Relaxed structures: amorphous Hf64Al25Ti11 oxide

A learned potential made each cell by melting and quenching, and DFT then relaxed it at 0 K.

A cell of the glass, with its volume free (Al8Hf22O64Ti4), relaxed in r2SCAN+rVV10:
98
Lattice="10.4374 0 0 0 10.4374 0 0 0 10.4374" pbc="T T T"
O 0.105 3.536 0.003
O 5.655 3.867 0.051
O 1.169 5.87 0.14
Al 7.03 4.942 0.262
O 6.646 6.693 0.399
O 6.853 1.732 0.487
O 3.983 5.643 0.63
Al 4.879 7.133 0.587
O 8.852 8.764 0.609
O 9.177 1.184 0.912
Al 4.045 3.833 0.976
O 9.15 6.473 1.017
O 2.873 7.841 1.049
Al 5.215 0.906 1.089
O 6.528 9.909 1.316
O 1.404 1.311 1.529
O 8.019 4.15 1.463
Hf 10.078 4.741 1.527
Al 2.447 6.051 1.482
Hf 0.168 7.891 1.482
O 3.852 10.18 1.502
Al 8.162 2.418 1.721
O 4.716 2.387 2.046
O 2.537 4.243 2.07
Hf 7.403 8.194 2.108
O 5.231 7.798 2.228
O 0.795 6.1 2.542
O 9.841 3.048 2.702
O 1.255 8.761 2.913
Hf 3.267 8.861 2.936
Al 0.626 1.803 2.983
O 9.284 8.302 3.112
O 4.964 4.78 3.211
O 3.141 6.663 3.198
O 7.418 2.11 3.33
O 7.197 6.473 3.32
O 9.977 0.63 3.828
Hf 5.611 3.022 3.9
Hf 2.637 4.79 4.005
Hf 5.156 6.657 3.977
O 7.033 8.967 4.023
O 1.588 2.561 4.304
O 2.336 10.352 4.274
Al 8.623 1.568 4.498
O 4.948 1.034 4.578
O 4.444 8.656 4.571
Hf 0.185 9.252 4.583
Ti 3.056 1.404 4.928
Ti 7.919 7.104 4.89
O 3.824 3.314 4.98
Ti 5.901 9.907 5.11
O 1.085 4.94 5.314
O 3.764 5.871 5.455
O 7.62 0.599 5.625
O 6.357 3.983 5.587
O 8.771 5.585 5.601
O 9.371 8.021 5.637
O 6.286 7.044 5.697
O 1.47 7.857 5.728
O 9.462 2.447 5.841
Hf 0.884 3.142 6.325
Hf 0.079 6.442 6.423
O 10.369 10.253 6.55
O 2.344 1.459 6.552
Hf 4.648 4.422 6.755
O 5.606 9.473 6.811
Ti 2.933 7.254 6.914
Hf 8.7 1.021 7.295
Hf 7.952 4.656 7.316
O 2.682 3.916 7.442
O 4.8 2.409 7.511
O 10.222 4.67 7.556
O 4.462 6.485 7.688
O 7.58 6.674 7.743
O 1.776 6.235 7.753
Hf 5.955 7.878 7.895
O 2.682 8.764 8.024
O 8.102 2.796 8.102
O 6.11 4.442 8.117
O 10.088 7.611 8.238
Hf 0.693 9.347 8.226
O 0.881 2.5 8.34
O 7.091 0.666 8.488
Hf 3.085 2.001 8.48
O 9.668 0.237 9.008
Hf 6.196 2.484 8.994
Hf 1.356 4.544 9.067
O 7.348 8.715 9.096
O 1.965 0.444 9.237
O 8.28 5.092 9.426
Hf 8.545 7.145 9.518
O 4.755 8.289 9.668
O 4.545 1.097 9.796
O 2.884 3.36 9.984
Hf 3.107 9.384 10.159
Hf 7.851 10.4 10.246
Hf 0.434 1.545 10.298
O 0.981 8.94 10.292

A cell of the glass, with its volume free (Al8Hf22O64Ti4), relaxed in r2SCAN+rVV10:
98
Lattice="10.4179 0 0 0 10.4179 0 0 0 10.4179" pbc="T T T"
Hf 5.281 3.613 0.04
O 10.04 7.601 0.206
O 1.954 5.097 0.469
O 2.159 0.294 0.726
O 7.89 9.976 0.665
O 5.022 5.604 0.771
O 2.734 7.963 0.788
O 8.935 4.889 0.902
Ti 8.445 6.65 1.314
O 8.963 1.752 1.355
O 6.889 7.715 1.388
Hf 3.71 9.663 1.501
O 6.534 3.105 1.652
O 3.904 3.434 1.729
Hf 0.776 8.181 1.731
Hf 0.722 1.481 1.784
O 0.255 3.588 1.953
Al 8.556 0.138 2.168
O 10.238 10.044 2.153
Hf 2.232 4.516 2.435
Hf 8.497 3.614 2.546
Hf 5.57 6.592 2.469
O 4.632 0.762 2.56
O 1.212 6.434 2.635
O 9.416 7.379 2.647
O 7.338 5.542 2.666
O 4.912 8.559 2.79
O 2.182 9.3 2.913
Hf 5.149 2.661 3.099
O 3.745 5.821 3.065
O 1.985 2.165 3.154
O 7.423 0.125 3.438
O 9.496 2.041 4.005
Hf 5.615 10.056 4.003
O 9.246 4.73 4.123
O 6.941 3.363 4.258
O 1.468 4.569 4.341
Hf 0.077 6.345 4.357
O 5.838 6.512 4.504
O 4.415 3.795 4.607
Hf 0.978 2.694 4.849
Hf 1.949 9.057 4.845
O 0.017 8.482 4.927
O 5.137 1.438 4.995
O 2.339 7.065 5.041
Hf 7.439 5.296 5.065
Hf 4.045 5.742 5.088
O 8.527 6.949 5.111
O 3.986 9.547 5.388
O 1.526 0.538 5.565
O 6.599 9.389 5.637
Al 8.726 1.893 5.686
Al 5.693 2.987 5.898
Hf 8.494 8.664 6.073
O 2.453 2.729 6.183
O 9.202 0.248 6.281
Hf 3.494 0.962 6.444
O 10.023 2.97 6.374
O 5.79 4.829 6.423
O 0.353 5.932 6.422
O 7.288 2.387 6.682
O 2.896 5.209 6.692
O 4.396 7.167 6.758
Ti 5.295 8.727 6.844
O 8.243 4.815 7.03
Ti 1.876 6.861 6.989
O 1.81 8.761 6.983
O 6.904 7.692 7.243
O 4.583 2.527 7.282
Al 10.074 4.526 7.359
Hf 0.465 10.222 7.442
Ti 2.98 3.756 7.697
O 9.648 8.387 7.721
O 4.672 10.268 7.749
O 2.165 0.833 8.115
Hf 6.048 6.055 8.136
Al 7.608 3.432 8.169
O 1.276 3.866 8.322
O 2.037 6.815 8.731
O 7.084 10.211 8.718
O 4.161 4.774 8.934
O 9.975 5.536 8.865
Al 9.469 7.186 9.013
Al 5.398 0.809 9.092
O 9.083 2.97 9.077
O 10.097 0.27 9.174
O 6.704 4.546 9.225
O 5.069 7.485 9.268
O 6.576 2.137 9.412
O 7.779 7.04 9.537
Hf 8.415 1.064 9.762
Al 2.406 1.353 9.758
O 4.059 1.985 9.768
Hf 6.655 8.706 10.015
Hf 3.379 6.401 10.109
Hf 0.186 4.152 10.23
O 1.152 2.363 10.416
O 5.041 9.971 10.415

A cell of the glass, with its volume free (Al10Hf22O65Ti3), relaxed in r2SCAN+rVV10:
100
Lattice="10.5981 0 0 0 10.5981 0 0 0 10.5981" pbc="T T T"
O 3.692 0.093 0.124
Hf 1.853 2.851 0.116
O 9.488 0.426 0.217
O 2.826 4.697 0.153
O 0.201 4.165 0.328
Hf 6.525 6.651 0.477
Hf 9.298 8.938 0.45
Hf 7.581 1.216 0.958
O 2.214 6.974 1.011
Al 1.593 8.609 0.953
O 5.163 5.126 1.094
O 3.613 2.469 1.214
Hf 8.802 4.045 1.196
O 6.817 3.176 1.348
O 1.429 1.289 1.432
O 8.253 7.631 1.645
O 5.651 8.001 1.602
Al 3.151 0.758 1.732
O 0.177 9.254 1.743
Hf 3.283 5.631 2.02
O 2.708 9.514 2.001
O 9.108 2.221 2.081
O 8.48 10.146 2.135
O 7.469 5.398 2.249
O 6.218 0.38 2.389
Hf 10.36 0.633 2.42
O 9.797 5.022 2.838
Hf 6.924 8.955 2.778
O 2.039 4.433 2.871
Ti 5.972 4.58 3.129
Al 8.686 6.494 3.1
O 3.849 0.634 3.383
O 5.195 2.934 3.398
O 4.666 5.716 3.52
Hf 3.332 9.075 3.783
Ti 5.53 1.281 3.856
O 0.602 2.005 3.865
O 2.277 7.416 3.964
O 9.927 7.485 3.982
Hf 0.538 4.014 4.079
O 7.316 7.233 4.066
O 5.315 8.931 4.106
O 10.518 10.307 4.246
O 7.522 1.63 4.534
O 6.729 4.442 4.891
Al 0.831 7.142 4.902
Al 9.65 8.977 4.935
O 7.957 9.482 4.955
Al 7.889 3.182 5.235
O 2.406 10.162 5.163
O 9.448 3.853 5.329
O 0.817 5.528 5.516
Hf 0.914 0.996 5.61
O 5.556 0.46 5.718
Hf 6.293 7.985 5.652
O 1.214 3.088 6.081
O 4.43 3.032 6.228
O 0.177 8.272 6.21
Hf 7.556 0.491 6.295
O 4.285 8.355 6.412
Hf 3.885 10.359 6.612
O 9.835 0.619 6.673
Hf 5.758 4.327 6.844
O 5.885 6.388 6.755
O 7.272 2.692 6.857
O 2.539 1.214 7.136
Hf 10.38 4.527 7.095
O 6.989 9.083 7.183
Hf 2.836 3.255 7.421
O 3.924 5.032 7.657
O 8.248 5 7.667
O 2.157 9.544 7.712
O 9.63 2.926 8.008
Hf 4.174 6.955 7.977
O 7.764 0.557 8.313
O 10.296 6.327 8.288
Hf 0.667 8.332 8.314
Al 7.874 3.373 8.511
O 1.365 4.328 8.476
O 4.524 10.312 8.491
O 2.237 7.014 8.653
Al 7.684 9.35 8.758
Hf 9.684 1.121 8.888
O 6.126 3.868 8.862
Al 8.618 6.207 8.894
O 9.563 9.431 8.856
Ti 2.539 0.166 9.149
O 1.095 1.425 9.346
O 3.422 2.562 9.271
O 7.877 7.677 9.486
O 5.228 7.044 9.577
O 8.438 2.552 10.045
Hf 1.232 5.795 10.02
O 1.532 9.456 9.987
Al 5.309 10.542 10.037
O 8.159 5.339 10.344
O 5.909 1.523 10.357
O 0.082 7.511 10.407
O 6.939 9.827 10.379
Hf 5.048 3.305 10.592

A cell of the glass, with its volume free (Al8Hf22O64Ti4), relaxed in r2SCAN+rVV10:
98
Lattice="10.5243 0 0 0 10.5243 0 0 0 10.5243" pbc="T T T"
Hf 6.987 3.97 0.001
Hf 0.542 4.12 0.149
O 5.824 8.921 0.119
O 9.14 4.818 0.213
O 9.894 8.466 0.167
O 6.736 5.901 0.322
Hf 3.699 2.601 0.434
O 9.418 1.715 0.469
Al 2.327 7.222 0.453
O 4.036 6.642 0.633
Al 0.515 0.974 0.678
O 1.632 2.353 0.691
O 0.973 6.147 1.021
O 2.391 8.802 1.149
O 7.942 10.048 1.349
O 7.159 2.661 1.506
Al 8.259 1.232 1.686
O 4.578 1.423 1.663
O 8.726 7.19 1.84
Al 9.471 8.971 1.849
Al 6.332 9.25 1.794
O 3.346 4.299 1.866
O 0.261 10.356 1.975
O 0.394 4.089 2.25
O 5.959 7.608 2.365
Hf 4.461 6.024 2.55
Ti 10.37 5.969 2.652
O 0.132 8.087 3.014
Hf 1.928 9.149 2.976
O 6.226 5.247 3.127
O 8.76 5.145 3.19
O 6.025 10.212 3.238
O 8.667 1.775 3.282
Hf 7.401 3.577 3.363
Hf 2.015 3.916 3.442
O 3.169 7.375 3.381
O 2.765 2.117 3.531
Hf 7.527 6.86 3.546
O 8.256 8.877 3.616
Hf 4.725 1.175 3.683
O 1.056 5.758 4.048
O 3.202 10.301 4.016
O 5.659 2.941 4.125
O 3.572 5.039 4.42
O 0.474 0.192 4.684
O 9.128 6.965 5.048
O 6.309 7.697 5.025
O 1.513 8.296 5.049
Hf 9.927 8.913 4.954
Hf 9.543 1.72 5.097
O 0.878 2.915 5.129
O 8.26 3.389 5.114
Ti 2.424 6.784 5.072
Ti 6.93 9.593 5.084
Hf 2.176 1.148 5.289
O 8.597 10.448 5.437
O 5.81 0.387 5.628
O 3.948 2.127 5.721
Ti 4.689 3.882 5.768
O 6.003 5.182 6.056
O 3.65 7.402 6.573
O 3.293 0.086 6.678
O 1.459 5.933 6.725
Hf 9.9 6.403 6.843
O 9.875 4.408 6.916
O 10.241 8.497 6.909
O 7.174 8.877 6.922
O 8.962 1.998 6.989
O 5.908 2.926 7.005
Hf 7.716 3.915 6.955
O 3.316 4.226 7.008
Hf 6.287 7.025 7.02
O 1.398 1.647 7.212
O 7.939 5.923 7.328
Al 3.49 9.01 7.341
Hf 5.015 1.141 7.414
Hf 1.113 3.639 7.393
O 5.013 9.515 8.076
Hf 3.058 5.952 8.172
O 2.052 9.402 8.27
Al 2.124 0.64 8.472
O 4.969 6.543 8.614
O 6.756 1.016 8.723
O 10.01 6.818 8.814
O 8.932 10.038 8.78
Hf 9 1.548 8.884
O 7.866 3.355 8.906
Hf 0.19 8.841 8.872
Hf 6.913 9.558 8.892
O 0.023 2.999 9.022
O 3.567 1.489 9.087
O 7.233 7.54 9.13
O 1.975 4.523 9.219
O 2.06 7.247 9.264
O 0.69 0.379 9.561
O 5.111 3.69 10.142
Al 5.572 7.137 10.238
Hf 8.701 6.752 10.341

A cell of the glass, with its volume free (Al8Hf22O64Ti4), relaxed in r2SCAN+rVV10:
98
Lattice="10.5991 0 0 0 10.5991 0 0 0 10.5991" pbc="T T T"
Al 5.541 4.916 0.097
Al 7.655 3.168 0.313
Al 4.356 2.258 0.388
O 7.31 7.508 0.437
Ti 1.47 7.851 0.426
O 4.899 0.41 0.555
O 9.083 4.348 0.56
Hf 2.228 4.718 0.566
O 10.424 0.966 0.682
Ti 8.726 0.543 0.851
O 0.525 5.846 0.977
O 5.944 3.276 1.093
O 9.002 9.172 1.302
Hf 1.544 1.129 1.657
O 8.163 2.109 1.729
O 1.054 3.346 1.667
O 5.261 5.686 1.694
Al 10.269 4.525 1.849
Al 7.193 8.534 1.832
O 2.484 7.886 2.041
O 6.982 10.406 2.01
O 3.786 2.364 2.187
O 5.32 8.439 2.173
Ti 5.028 10.236 2.185
O 0.775 9.913 2.437
O 2.847 5.148 2.562
O 3.177 10.516 2.67
Hf 4.065 6.901 2.867
Hf 4.946 3.991 2.968
O 9.324 0.445 3.31
Hf 9.637 9.05 3.353
Hf 7.402 1.388 3.498
O 10.377 4.856 3.537
O 7.7 8.182 3.496
O 1.46 1.787 3.746
O 0.495 7.663 3.743
O 5.398 0.526 3.79
Hf 2.015 9.11 3.819
O 6.333 3.028 3.873
Hf 1.676 4.046 4.022
Hf 3.587 1.403 4.244
O 4.867 5.694 4.314
O 8.793 2.516 4.536
O 3.528 3.395 4.492
O 3.475 7.912 4.598
Hf 10.372 1.275 4.896
O 7.492 10.555 5.12
Hf 10.433 6.326 5.197
O 0.326 9.918 5.176
O 9.268 8.138 5.341
O 2.874 10.389 5.288
O 1.631 5.438 5.358
Hf 7.287 8.411 5.634
O 0.483 3.079 5.779
O 8.75 5.383 5.8
Al 5.998 0.349 5.935
O 4.828 1.628 5.9
Al 4.654 6.142 6.02
O 5.424 9.321 6.129
Hf 8.81 3.517 6.293
O 6.324 6.833 6.435
O 9.405 1.329 6.751
Hf 3.509 9.135 6.821
O 0.252 7.088 7.045
Hf 10.349 8.941 7.026
O 4.999 4.769 7.07
O 7.08 3.451 7.225
O 3.624 7.094 7.184
O 8.174 9.015 7.435
Hf 4.931 2.801 7.504
O 3.011 3.131 7.5
O 6.483 0.707 7.627
O 1.657 9.419 7.674
Hf 1.128 3.271 7.761
O 9.761 4.101 8.045
Hf 6.804 5.407 7.977
O 3.629 0.315 8.088
Hf 8.437 0.577 8.308
O 0.887 1.471 8.454
O 8.401 6.483 8.722
O 4.502 8.779 8.885
O 9.859 9.88 8.906
Ti 2.01 0.213 9.036
Al 3.997 7.1 8.955
O 5.367 6.122 9.338
Hf 5.413 10.548 9.254
O 5.135 2.03 9.356
O 1.212 4.512 9.409
Hf 9.969 5.451 9.624
O 6.956 4.333 9.726
Hf 8.531 8.292 9.719
O 8.273 1.79 9.894
O 7.34 10.042 9.856
O 10.423 7.482 9.969
O 2.731 6.725 10.195
O 1.821 9.468 10.413
O 3.939 4.039 10.488
O 2.626 1.449 10.569

A cell of the glass, with its volume free (Al10Hf22O67Ti4), relaxed in r2SCAN+rVV10:
103
Lattice="10.4782 0 0 0 10.4782 0 0 0 10.4782" pbc="T T T"
Hf 9.455 2.019 0.063
O 2.767 7.435 0.2
O 8.604 5.513 0.388
O 2.549 9.821 0.629
O 8.556 7.967 0.739
O 0.263 3.555 0.756
O 6.997 1.089 0.964
Al 6.598 2.872 1.018
O 2.93 4.704 1.134
O 2.657 1.846 1.173
Hf 4.216 8.626 1.269
Al 9.141 9.511 1.27
Al 1.232 0.464 1.448
O 8.307 3.287 1.453
O 0.51 6.078 1.515
Al 9.655 4.615 1.6
Al 2.324 6.395 1.606
O 4.554 0.208 1.671
Hf 6.891 6.856 1.653
O 10.058 1.205 1.915
O 0.349 9.331 1.911
O 4.696 6.646 2.081
O 5.249 2.71 2.195
O 6.082 8.754 2.227
O 6.542 4.902 2.567
Hf 4.376 4.535 2.66
O 2.748 8.134 2.729
Hf 6.387 0.314 2.835
O 8.309 9.874 2.829
Ti 3.577 1.434 2.925
O 2.074 0.417 3.123
O 8.069 7.106 3.153
O 2.516 5.734 3.288
Al 9.235 0.82 3.412
O 9.615 4.644 3.384
O 7.807 1.838 3.59
Ti 1.179 9.079 3.659
Hf 7.772 3.886 3.805
O 3.322 3.023 3.857
O 4.836 0.731 4.129
O 0.355 7.604 4.105
Hf 0.784 5.604 4.352
Hf 3.696 7.163 4.406
O 4.641 5.247 4.521
O 10.322 0.116 4.588
Hf 7.444 8.233 4.619
O 6.759 10.095 4.933
O 5.644 7.497 4.981
O 2.594 8.9 5.044
O 1.082 3.737 5.096
O 7.736 5.673 5.302
O 6.746 3.399 5.471
O 2.363 6.301 5.697
Al 5.334 0.287 5.934
O 9.343 2.455 5.925
Hf 2.794 2.866 5.854
Al 10.206 0.738 6.242
O 3.602 1.025 6.242
Hf 5.805 5.247 6.154
O 10.383 5.745 6.237
O 8.699 8.168 6.255
O 4.334 3.728 6.737
Ti 8.716 6.36 6.748
Hf 2.645 9.769 6.833
O 1.202 1.66 6.852
O 4.714 9.336 6.921
Hf 0.038 3.784 6.965
Hf 7.66 2.485 7.121
O 0.504 9.725 7.088
O 6.154 1.175 7.346
O 4.508 6.487 7.265
O 8.826 0.551 7.395
O 1.947 4.112 7.435
O 6.874 6.528 7.53
Hf 2.596 6.065 7.708
O 8.746 4.5 7.763
O 6.389 4.085 7.879
O 2.602 8.085 8.11
Hf 9.284 9.169 8.169
Hf 5.507 8.015 8.321
O 7.17 9.15 8.383
O 9.05 7.016 8.578
Al 1.357 1.445 8.673
O 2.557 0.029 8.801
O 0.128 2.817 8.846
Hf 4.711 3.396 8.767
O 7.833 2.223 9.22
O 2.82 2.422 9.199
O 3.593 4.95 9.17
Hf 7.324 5.353 9.232
O 1.011 5.743 9.229
Hf 6.789 0.402 9.415
O 0.317 8.657 9.594
Al 2.082 8.825 9.661
O 5.13 1.629 9.791
O 4.971 9.38 9.88
Hf 1.82 4.066 10.039
O 6.212 6.868 10.044
O 8.759 10.355 10.126
O 0.675 0.891 10.225
O 6.047 4.085 10.322
Hf 10.11 6.922 10.335
Ti 3.559 0.852 10.387
